Relaxed structures: R-3m Bi(0001) on Pm-3m TlBr(110)

5 cells of Bi(0001) on 4 of TlBr(110), with [10-10] along [001]; the film is strained by +0.9% and −1.1% in the plane and +0.4% along its normal. The learned potential PET-MAD placed the film on the substrate, for up to three pairs of terminations. DFT then relaxed up to 6 Å on each side of the interface, with the rest of the substrate held and the rest of the film rigid, and the same atoms of each slab alone.

The interface (Bi30Br28Tl28), relaxed in r2SCAN+rVV10:
86
Lattice="-7.9045 0 0 -3.9523 -11.1787 0 0 0 43.2" pbc="T T F"
Br -9.898 -8.376 6.707
Br -5.946 -8.376 6.707
Tl -7.921 -5.595 6.701
Tl -3.969 -5.595 6.701
Br -5.946 -2.787 6.707
Br -1.994 -2.787 6.707
Tl -3.969 -0.005 6.701
Tl -0.016 -0.005 6.701
Br -9.891 -11.174 9.444
Br -5.939 -11.174 9.444
Br -5.939 -5.585 9.444
Br -1.987 -5.585 9.444
Tl -7.91 -8.381 9.452
Tl -3.958 -8.381 9.452
Tl -7.91 -2.792 9.452
Tl -3.958 -2.792 9.452
Br -9.881 -8.384 12.324
Br -5.928 -8.384 12.324
Tl -7.904 -5.589 12.324
Tl -3.952 -5.589 12.324
Br -5.928 -2.795 12.324
Br -1.976 -2.795 12.324
Tl -3.952 0 12.324
Tl 0 0 12.324
Tl -7.904 -8.384 15.119
Tl -3.952 -8.384 15.119
Br -5.928 -5.589 15.119
Br -1.976 -5.589 15.119
Tl -7.904 -2.795 15.119
Tl -3.952 -2.795 15.119
Br -5.928 0 15.119
Br -1.976 0 15.119
Br -9.881 -8.384 17.913
Br -5.928 -8.384 17.913
Tl -7.904 -5.589 17.913
Tl -3.952 -5.589 17.913
Br -5.928 -2.795 17.913
Br -1.976 -2.795 17.913
Tl -3.952 0 17.913
Tl 0 0 17.913
Tl -3.946 -8.402 20.742
Br -9.861 -5.594 20.726
Br -5.91 -5.586 20.725
Tl -7.897 -2.768 20.75
Br -5.954 0 20.735
Br -1.919 0 20.715
Tl -7.9 -8.368 20.782
Tl -3.947 -2.81 20.78
Tl -3.917 -0.004 23.333
Tl -3.913 -5.716 23.41
Tl -7.864 -5.454 23.412
Tl -11.829 -11.163 23.533
Br -9.84 -8.405 23.547
Br -5.938 -8.385 23.498
Br -5.886 -2.787 23.548
Br -1.988 -2.807 23.5
Bi -3.962 -8.963 26.627
Bi -7.913 -2.227 26.625
Bi -7.904 -6.734 26.665
Bi -3.954 -4.453 26.666
Bi -3.956 -0.005 26.742
Bi -6.551 -8.939 28.3
Bi -2.64 -6.718 28.26
Bi -6.594 -4.469 28.262
Bi -2.598 -2.247 28.299
Bi -6.613 -0.006 28.306
Bi -5.253 -11.176 30.743
Bi -9.206 -8.941 30.738
Bi -5.253 -6.7 30.74
Bi -9.206 -4.474 30.74
Bi -5.254 -2.232 30.738
Bi -7.879 -11.176 32.348
Bi -3.927 -8.941 32.348
Bi -7.879 -6.705 32.348
Bi -3.927 -4.469 32.348
Bi -7.88 -2.233 32.348
Bi -10.473 -11.162 34.897
Bi -6.521 -8.926 34.897
Bi -2.568 -6.69 34.897
Bi -6.521 -4.454 34.897
Bi -2.568 -2.219 34.897
Bi -5.185 -11.164 36.499
Bi -9.138 -8.928 36.499
Bi -5.185 -6.693 36.499
Bi -9.138 -4.457 36.499
Bi -5.185 -2.221 36.499

The strained slab of R-3m Bi(0001) alone (Bi30), relaxed in r2SCAN+rVV10:
30
Lattice="-7.9045 0 0 -3.9523 -11.1787 0 0 0 23.04" pbc="T T F"
Bi -3.951 -8.954 6.595
Bi -7.902 -6.718 6.595
Bi -3.95 -4.483 6.595
Bi -7.903 -2.247 6.595
Bi -3.951 -0.011 6.595
Bi -6.58 -8.953 8.216
Bi -2.627 -6.717 8.216
Bi -6.58 -4.481 8.216
Bi -2.628 -2.245 8.216
Bi -6.58 -0.009 8.216
Bi -9.188 -8.947 10.701
Bi -5.235 -6.712 10.701
Bi -9.188 -4.476 10.701
Bi -5.235 -2.24 10.701
Bi -1.283 -0.004 10.701
Bi -3.909 -8.947 12.309
Bi -7.861 -6.712 12.309
Bi -3.909 -4.476 12.309
Bi -7.862 -2.24 12.309
Bi -3.909 -0.004 12.309
Bi -10.455 -11.168 14.857
Bi -6.503 -8.933 14.857
Bi -2.55 -6.697 14.857
Bi -6.503 -4.461 14.857
Bi -2.55 -2.225 14.857
Bi -5.167 -11.171 16.46
Bi -9.12 -8.935 16.46
Bi -5.167 -6.699 16.46
Bi -9.12 -4.464 16.46
Bi -5.167 -2.228 16.46
